Relaxed point defects in WFe3B4 (Pm)

Each is one defect in a periodic cell, named by the atoms that it adds and removes. Nearby atoms may have rearranged, and its site needn't be the most stable one. Unless it was free, the lattice is the bulk crystal's, which may come from another functional.

Cu in place of one W atom (B48CuFe36W11, net moment 82.7 μB), relaxed in r2SCAN:
96
Lattice="5.6029 0 8.4061 5.7457 0 -8.4424 -5.6743 8.9283 0.0181" pbc="T T T"
B 2.777 4.468 -8.006
B 5.507 1.464 -6.783
Fe 3.884 2.971 -6.811
B 5.887 0 -5.871
Fe 1.896 7.447 -5.864
Fe 1.946 4.46 -5.844
B 0.202 5.963 -5.83
Fe 4.651 1.491 -4.754
Fe 4.645 4.47 -4.758
B 3.113 2.974 -4.682
B 3.102 5.958 -4.696
Fe -1.024 7.437 -4.736
B 2.728 1.485 -3.792
B 2.73 4.465 -3.802
B 2.724 7.442 -3.817
W 6.709 0 -3.741
W 1.038 2.974 -3.705
W 6.708 2.979 -3.731
W 1.033 5.95 -3.713
Fe 3.843 0 -2.597
Fe 9.516 0 -2.63
Fe 3.843 2.974 -2.606
Fe -1.831 5.954 -2.588
Fe 3.849 5.958 -2.615
B 5.472 1.487 -2.538
B -0.2 4.461 -2.513
B 5.474 4.468 -2.531
B -0.203 7.441 -2.52
Fe 7.595 1.49 -1.652
B 5.848 0 -1.63
Fe 1.928 1.468 -1.606
B 0.17 2.969 -1.601
B 5.843 2.977 -1.63
Fe 1.924 4.468 -1.635
B 0.168 5.951 -1.612
B 5.844 5.96 -1.619
Fe 1.921 7.439 -1.633
Fe 4.609 4.459 -0.554
B 3.039 0 -0.455
B 8.766 0 -0.486
Fe 4.616 1.489 -0.54
B 3.072 2.967 -0.467
B 8.764 2.976 -0.489
Fe -1.065 4.469 -0.536
B 3.089 5.952 -0.47
Fe -1.058 7.439 -0.522
Fe 4.613 7.448 -0.544
B -2.602 5.961 -0.449
Cu 0.949 0 0.441
B 2.677 1.475 0.441
B 8.379 1.487 0.401
B 2.705 4.46 0.418
B 2.705 7.441 0.419
W 6.685 0 0.481
W 1 2.991 0.502
W 6.682 2.984 0.487
W 1.008 5.944 0.505
W 6.675 5.937 0.484
B -2.997 7.454 0.459
Fe 3.823 0 1.577
Fe 9.481 0 1.604
Fe 3.807 2.968 1.601
Fe -1.867 5.96 1.619
Fe 3.813 5.958 1.613
B 5.436 7.464 1.642
B 5.434 1.489 1.671
B -0.248 4.464 1.693
B 5.427 4.465 1.674
B -0.241 7.439 1.689
B 5.796 0 2.577
Fe 1.825 1.481 2.56
Fe 7.547 1.489 2.563
B 0.131 2.965 2.594
B 5.798 2.976 2.586
Fe 1.875 4.468 2.58
B 0.124 5.952 2.604
Fe 1.872 7.439 2.581
B 3.032 0 3.711
B 8.714 0 3.731
Fe 4.572 1.487 3.668
B 3.031 2.97 3.728
Fe 4.573 4.458 3.666
B 3.042 5.954 3.742
Fe -1.102 7.441 3.686
B 2.653 1.486 4.607
B 2.659 4.463 4.623
B 2.657 7.444 4.632
W 6.634 0 4.699
W 0.966 5.954 4.72
Fe 3.778 2.971 5.809
B 5.412 1.482 5.907
B -0.262 7.446 5.925
B 5.745 0 6.779
Fe 1.852 4.46 6.789
Fe 1.857 7.46 6.818
Fe 4.542 1.48 7.88

Cu in place of one Fe atom (B48CuFe35W12, net moment 80.7 μB), relaxed in r2SCAN:
96
Lattice="5.6029 0 8.4061 5.7457 0 -8.4424 -5.6743 8.9283 0.0181" pbc="T T T"
B 2.759 4.465 -8.012
Fe 3.86 2.979 -6.82
B 5.499 1.488 -6.743
Fe 1.943 4.467 -5.843
B 0.199 5.955 -5.825
Fe 1.947 7.447 -5.849
B 0.169 8.914 -5.824
Fe 4.63 1.488 -4.764
Fe 4.637 4.468 -4.763
B 3.105 2.978 -4.682
B 3.113 5.954 -4.68
Fe -1.037 7.436 -4.745
B 2.731 1.488 -3.798
B 2.732 4.466 -3.795
B 2.736 7.44 -3.8
W 6.717 0.001 -3.74
W 1.039 2.978 -3.706
W 6.717 2.975 -3.74
W 1.039 5.954 -3.712
B 5.468 1.488 -2.554
Fe 3.842 2.978 -2.607
Fe -1.833 5.949 -2.581
Fe 3.841 5.956 -2.6
Fe -1.832 8.927 -2.589
Fe 3.844 8.927 -2.598
B -0.203 4.465 -2.516
B 5.472 4.46 -2.547
B -0.203 7.444 -2.529
Fe 7.592 1.488 -1.657
B 5.842 0.004 -1.643
Fe 1.921 1.488 -1.635
B 0.167 2.976 -1.603
B 5.842 2.972 -1.643
Fe 1.917 4.464 -1.631
B 5.838 5.95 -1.634
B 0.163 5.955 -1.616
Fe 1.914 7.442 -1.638
Fe 4.609 1.488 -0.552
Fe 4.613 4.461 -0.553
B 3.071 0.002 -0.463
B 8.741 0 -0.491
B 3.071 2.974 -0.463
B 8.741 2.976 -0.491
Fe -1.071 4.463 -0.53
B 3.072 5.948 -0.465
Fe -1.061 7.443 -0.535
Fe 4.603 7.442 -0.548
B -2.603 5.956 -0.447
B 2.708 1.488 0.408
B 8.358 1.488 0.394
B 2.689 4.458 0.42
B -2.985 7.446 0.438
B 2.688 7.439 0.413
W 0.986 0.008 0.503
W 6.667 -0.001 0.48
W 0.986 2.968 0.503
W 6.667 2.977 0.48
W 0.996 5.952 0.498
W 6.67 5.953 0.48
Fe 3.849 3.004 1.586
Fe -1.873 5.954 1.623
Fe 3.802 5.951 1.605
Fe -1.825 8.9 1.604
Fe 3.789 8.926 1.604
B 5.428 1.488 1.68
B -0.25 4.467 1.689
B 5.434 4.467 1.676
B -0.241 7.438 1.694
B 5.424 7.438 1.671
B 5.805 0 2.585
Cu 1.944 1.488 2.553
Fe 7.537 1.488 2.562
B 0.097 2.99 2.6
B 5.805 2.977 2.585
Fe 1.876 4.457 2.575
B 0.127 5.95 2.599
Fe 1.871 7.437 2.581
Fe 4.597 1.488 3.69
B 3.067 2.986 3.749
Fe 4.585 4.471 3.674
B 3.042 5.95 3.744
Fe -1.089 7.433 3.693
B 3.034 8.926 3.742
B -2.608 8.919 3.767
B 2.666 1.488 4.608
B 2.664 4.464 4.624
B 2.66 7.439 4.629
W 0.968 5.95 4.712
W 0.967 8.927 4.718
Fe 3.772 2.977 5.826
B 5.399 1.488 5.894
B -0.275 7.439 5.908
B 5.77 0 6.803
Fe 1.842 4.463 6.786
Fe 1.846 7.44 6.793
Fe 4.521 1.488 7.879

Cu in place of one B atom (B47CuFe36W12, net moment 82.1 μB), relaxed in r2SCAN:
96
Lattice="5.6029 0 8.4061 5.7457 0 -8.4424 -5.6743 8.9283 0.0181" pbc="T T T"
B 2.769 4.464 -8.011
B 5.477 1.49 -6.768
Fe 3.864 2.976 -6.82
Fe 1.79 7.344 -5.855
B 5.868 0 -5.843
Fe 1.949 4.455 -5.846
Fe 4.647 1.493 -4.762
Fe 4.648 4.46 -4.768
B 3.114 2.979 -4.684
B 3.105 5.968 -4.687
Fe -1.028 7.435 -4.744
B 2.731 1.488 -3.792
B 2.746 4.47 -3.801
W 6.673 0 -3.71
W 1.06 2.998 -3.687
W 6.698 2.989 -3.724
W 1.023 5.939 -3.706
B 2.712 7.394 -3.72
Fe 3.847 0 -2.617
Fe 9.519 0 -2.578
Fe 3.849 2.978 -2.607
Fe -1.825 5.951 -2.588
Fe 3.855 5.951 -2.606
B 5.463 1.489 -2.542
B -0.203 4.465 -2.502
B 5.471 4.463 -2.521
B -0.211 7.439 -2.524
B 5.835 0 -1.619
Fe 1.921 1.493 -1.633
Fe 7.58 1.495 -1.643
B 0.169 2.979 -1.603
B 5.842 2.98 -1.626
Fe 1.934 4.469 -1.631
B 0.167 5.948 -1.607
B 5.844 5.949 -1.621
Fe 1.906 7.433 -1.625
Fe 4.618 1.504 -0.561
B 3.062 0 -0.509
B 8.744 0 -0.488
B 3.076 2.977 -0.469
B 8.751 2.975 -0.491
Fe -1.071 4.467 -0.522
Fe 4.603 4.461 -0.54
B -2.599 5.952 -0.45
B 3.077 5.953 -0.472
Fe -1.056 7.425 -0.543
Fe 4.603 7.437 -0.538
B 2.694 1.489 0.419
B 8.365 1.487 0.398
B 2.698 4.465 0.414
B -2.981 7.44 0.437
B 2.69 7.441 0.416
W 1.002 0 0.502
W 6.672 0 0.491
W 0.997 2.989 0.49
W 6.68 2.983 0.481
W 1.005 5.946 0.499
W 6.671 5.94 0.472
Fe 3.93 0 1.394
Fe 9.475 0 1.586
Fe 3.804 2.981 1.606
Fe -1.871 5.948 1.624
Fe 3.792 5.953 1.604
B 5.437 1.5 1.685
B -0.257 4.46 1.671
B 5.417 4.469 1.653
B -0.237 7.429 1.703
B 5.405 7.438 1.656
B 5.745 0 2.605
Fe 7.525 1.49 2.574
Fe 1.719 1.584 2.569
B 0.095 2.987 2.588
B 5.828 3.007 2.567
Fe 1.877 4.474 2.578
B 0.153 5.922 2.585
B 5.769 5.941 2.57
Fe 1.85 7.439 2.592
Cu 3.135 0 3.536
B 8.705 0 3.719
Fe 4.721 1.641 3.721
B 3.034 2.96 3.737
Fe 4.576 4.468 3.656
B 3.042 5.95 3.741
Fe -0.953 7.287 3.739
B 2.674 4.459 4.623
B 2.66 7.44 4.632
W 6.632 0 4.705
B 2.64 1.534 4.704
W 0.989 5.93 4.737
Fe 3.783 2.977 5.819
B 5.408 1.496 5.901
B -0.266 7.432 5.919
B 5.77 0 6.804
Fe 1.862 4.459 6.793
Fe 1.85 7.435 6.791
Fe 4.532 1.491 7.887
